Relaxed structures from a DFT study of the aqueous equilibrium [Ru(H2O)6]²⁺ + CH2N5⁻ ⇌ [Ru(CH2N5)(H2O)5]⁺ + H2O; ligand, in any protonation state: 5-aminotetrazolate

They can include metastable forms and fragments. Learned potentials proposed many of the starting structures.

A dissolved species (1 C, 12 H, 5 N, 5 O and 1 Ru atoms, charge +1, singlet), relaxed in B3LYP-D4 in a continuum of water:
24
pbc="F F F"
Ru 0.084 0.165 -1.123
N -0.858 -0.174 4.092
C -0.174 -0.191 2.898
N -0.75 -0.021 1.698
N 0.29 -0.041 0.848
N 1.419 -0.211 1.479
N 1.161 -0.31 2.792
H -0.377 -0.633 4.862
H -1.838 -0.435 4.028
O 0.221 2.292 -1
O 2.221 0.09 -1.292
O -0.213 0.388 -3.287
O -2.02 0.317 -0.753
O -0.038 -1.951 -1.385
H -0.363 2.682 -0.329
H 1.113 2.605 -0.771
H 2.547 -0.095 -0.388
H 2.56 -0.634 -1.845
H 0.342 -0.197 -3.83
H -0.024 1.284 -3.61
H -2.077 0.181 0.221
H -2.557 -0.388 -1.153
H 0.278 -2.457 -0.617
H -0.945 -2.266 -1.537

A dissolved species (1 C, 12 H, 5 N, 5 O and 1 Ru atoms, charge +1, singlet), relaxed in B3LYP-D4 in a continuum of water:
24
pbc="F F F"
Ru -0.031 1.086 0.042
N -0.409 -4.212 0.009
C 0.008 -2.944 -0.325
N -0.407 -1.827 0.293
N 0.194 -0.846 -0.401
N 0.923 -1.326 -1.371
N 0.828 -2.664 -1.353
H 0.211 -4.957 -0.298
H -0.713 -4.323 0.973
O -1.636 1.24 -1.361
O -1.411 0.444 1.55
O -0.33 3.204 0.507
O 1.572 0.971 1.451
O 1.378 1.56 -1.504
H -1.461 0.791 -2.205
H -1.84 2.159 -1.601
H -1.394 -0.536 1.446
H -2.33 0.709 1.38
H 0.448 3.765 0.348
H -0.583 3.38 1.428
H 1.677 0.092 1.853
H 1.461 1.579 2.202
H 2.203 1.954 -1.172
H 1.642 0.701 -1.891

A dissolved species (1 C, 12 H, 5 N, 5 O and 1 Ru atoms, charge +1, singlet), relaxed in B3LYP-D4 in a continuum of water:
24
pbc="F F F"
Ru -0.418 0.972 -0.105
N 1.672 -3.847 0.684
C 1.182 -2.742 0.027
N 0.673 -1.664 0.643
N 0.395 -0.828 -0.371
N 0.711 -1.354 -1.523
N 1.218 -2.578 -1.307
H 1.712 -4.692 0.119
H 1.273 -4.009 1.606
O -2.369 0.133 -0.354
O -1.261 2.969 0.213
O -0.329 1.259 -2.23
O -0.513 0.474 1.975
O 1.527 1.828 0.096
H -2.876 0.096 0.474
H -2.928 0.634 -0.971
H -1.74 3.326 -0.553
H -1.892 3.021 0.95
H 0.269 1.972 -2.509
H 0.071 0.435 -2.578
H 0.002 1.058 2.557
H -0.061 -0.401 2.005
H 1.525 2.673 0.578
H 2.158 1.264 0.575

A dissolved species (1 C, 12 H, 5 N, 5 O and 1 Ru atoms, charge +1, singlet), relaxed in B3LYP-D4 in a continuum of water:
24
pbc="F F F"
Ru 0.663 -0.343 -0.223
N -2.777 -0.053 -0.036
C -2.018 1.014 0.463
N -2.469 2.119 1.059
N -1.373 2.824 1.379
N -0.301 2.185 0.993
N -0.676 1.027 0.425
H -2.837 -0.027 -1.059
H -3.727 -0.04 0.336
O 2.124 -1.796 -0.951
O 0.027 -0.053 -2.247
O 2.031 1.302 -0.388
O 1.256 -0.719 1.796
O -0.769 -1.933 -0.07
H 2.997 -1.74 -0.531
H 1.844 -2.718 -0.829
H 0.712 -0.289 -2.895
H -0.206 0.868 -2.451
H 2.91 1.137 -0.008
H 1.639 2.018 0.155
H 2.214 -0.848 1.903
H 1.031 0.004 2.406
H -1.65 -1.479 0.039
H -0.642 -2.462 0.734

A dissolved species (1 C, 12 H, 5 N, 5 O and 1 Ru atoms, charge +1, singlet), relaxed in B3LYP-D4 in a continuum of water:
24
pbc="F F F"
Ru 0.055 -0.771 -0.397
N 0.959 1.7 1.791
C -0.04 1.975 0.959
N -0.53 1.125 0.033
N -1.524 1.771 -0.616
N -1.68 2.955 -0.154
N -0.765 3.108 0.832
H 1.338 0.721 1.72
H 1.249 2.372 2.493
O 0.636 -2.829 -0.833
O 1.564 -0.009 -1.721
O -1.408 -0.695 -2.039
O -1.46 -1.54 0.911
O 1.521 -0.829 1.094
H -1.394 -2.501 1.039
H 1.467 -3.047 -0.376
H -1.877 0.157 -1.946
H 1.565 -0.434 -2.595
H 1.273 -1.497 1.751
H 0.807 -3.013 -1.771
H -0.696 3.978 1.359
H -2.098 -1.375 -1.975
H 2.457 -0.157 -1.367
H -1.418 -1.164 1.807

A dissolved species with 12 outer waters (1 C, 36 H, 5 N, 17 O and 1 Ru atoms, charge +1, singlet), relaxed in B3LYP-D4 in a continuum of water:
60
pbc="F F F"
Ru -0.008 0.123 -0.382
N -0.958 1.362 4.719
C -0.37 0.783 3.626
N -0.748 1.005 2.358
N 0.132 0.303 1.619
N 0.986 -0.308 2.395
N 0.7 -0.024 3.673
H -0.793 0.888 5.603
H -1.924 1.653 4.591
O -0.081 2.249 -0.683
O 2.123 0.185 -0.693
O -0.245 -0.116 -2.557
O -2.145 0.079 -0.163
O -0.033 -2.017 -0.182
H -0.694 2.716 -0.041
H 0.819 2.646 -0.557
H 2.653 -0.341 -0.04
H 2.35 -0.168 -1.591
H 0.638 -0.277 -2.971
H -0.598 0.711 -2.965
H -2.426 0.8 0.425
H -2.4 -0.752 0.329
H 0.83 -2.483 -0.037
H -0.394 -2.413 -1.016
O 1.852 -3.434 -2.756
H 0.875 -3.37 -2.785
H 2.064 -3.488 -1.798
O 2.297 -0.819 -3.175
H 2.234 -1.812 -3.111
H 2.91 -0.613 -3.897
O 2.188 -1.107 5.749
H 1.662 -0.695 5.011
H 2.902 -0.476 5.923
O -2.364 -2.164 1.252
H -2.931 -2.883 0.936
H -1.47 -2.357 0.889
O -1.725 3.292 1.108
H -1.534 2.502 1.674
H -2.635 3.163 0.746
O 2.518 2.872 -0.333
H 2.962 3.305 -1.077
H 2.604 1.905 -0.501
O 2.298 -3.392 0.015
H 2.265 -4.191 0.563
H 2.824 -2.728 0.526
O -3.62 1.311 -2.222
H -3.167 0.689 -1.617
H -2.875 1.758 -2.679
O 3.265 -1.244 1.284
H 2.478 -0.951 1.833
H 4.065 -0.975 1.759
O -4.215 2.915 -0.045
H -4.64 3.742 -0.318
H -4.06 2.412 -0.883
O -1.203 2.354 -3.15
H -0.861 2.977 -3.808
H -0.749 2.557 -2.297
O -0.909 -2.762 -2.63
H -1.796 -3.103 -2.817
H -0.924 -1.799 -2.83

A dissolved species with 12 outer waters (1 C, 36 H, 5 N, 17 O and 1 Ru atoms, charge +1, singlet), relaxed in B3LYP-D4 in a continuum of water:
60
pbc="F F F"
Ru 0.29 0.441 0.2
N -3.031 0.549 -0.411
C -2.573 1.46 0.523
N -3.324 2.286 1.258
N -2.474 2.929 2.073
N -1.264 2.518 1.844
N -1.28 1.579 0.879
H -2.481 0.575 -1.273
H -4.039 0.61 -0.592
O 1.862 -0.853 -0.58
O -0.417 0.808 -1.789
O 1.679 2.103 0.153
O 1.01 0.085 2.216
O -1.019 -1.279 0.181
H 2.739 -0.417 -0.48
H 1.909 -1.689 -0.039
H -0.002 0.157 -2.405
H -0.074 1.689 -2.088
H 2.593 1.732 0.114
H 1.646 2.566 1.023
H 1.912 -0.327 2.225
H 1.134 0.955 2.66
H -1.944 -0.946 0.092
H -0.954 -1.761 1.044
O -0.68 -2.995 -1.985
H -1.55 -3.331 -2.248
H -0.847 -2.404 -1.212
O 1.148 -4.806 -0.996
H 1.826 -4.956 -1.672
H 0.484 -4.211 -1.422
O 0.949 3.056 -2.419
H 1.359 2.924 -1.539
H 1.491 2.518 -3.041
O 2.119 1.286 -4.224
H 3.078 1.149 -4.222
H 1.74 0.421 -3.96
O -6.024 0.702 -0.909
H -6.134 1.384 -0.202
H -6.449 -0.093 -0.556
O 1.017 -1.108 -3.147
H 0.361 -1.83 -3.047
H 1.48 -1.114 -2.275
O -0.285 -2.309 2.531
H -0.784 -2.636 3.294
H 0.075 -1.429 2.776
O -6.024 2.676 1.013
H -5.041 2.563 1.175
H -6.451 2.431 1.847
O 4.003 0.652 0.173
H 4.901 0.749 -0.177
H 4.065 0.091 0.98
O 3.471 -1.113 2.2
H 3.882 -1.331 3.05
H 3.171 -1.964 1.813
O 1.24 2.775 2.769
H 0.262 2.864 2.577
H 1.468 3.424 3.45
O 1.929 -3.061 0.954
H 1.711 -3.765 0.292
H 1.141 -2.979 1.531
